Relaxed crystal structures

KVN2 (Cmce), relaxed in r2SCAN:
{"group": "Cmce", "cell": {"a": 5.867, "b": 11.853, "c": 7.87}, "sites": [["K", "8f", 0, 0.3345, 0.0635], ["V", "8f", 0, 0.0537, 0.142], ["N", "8f", 0, 0.0924, 0.9202], ["N", "8e", 0.25, 0.102, 0.25]]}

CsVN2 (Cmce), relaxed in r2SCAN:
{"group": "Cmce", "cell": {"a": 6.034, "b": 12.896, "c": 8.457}, "sites": [["Cs", "8f", 0, 0.3392, 0.0577], ["V", "8f", 0, 0.0369, 0.1421], ["N", "8f", 0, 0.0902, 0.9444], ["N", "8e", 0.25, 0.0663, 0.25]]}

RbVN2 (Cmce), relaxed in r2SCAN:
{"group": "Cmce", "cell": {"a": 5.951, "b": 12.144, "c": 8.221}, "sites": [["Rb", "8f", 0, 0.3383, 0.0606], ["V", "8f", 0, 0.0454, 0.1418], ["N", "8f", 0, 0.0934, 0.9335], ["N", "8e", 0.25, 0.0836, 0.25]]}

RbReN2 (Cmce), relaxed in r2SCAN:
{"group": "Cmce", "cell": {"a": 6.101, "b": 12.311, "c": 8.443}, "sites": [["Rb", "8f", 0, 0.3356, 0.0648], ["Re", "8f", 0, 0.0478, 0.1364], ["N", "8f", 0, 0.103, 0.92], ["N", "8e", 0.25, 0.0832, 0.25]]}
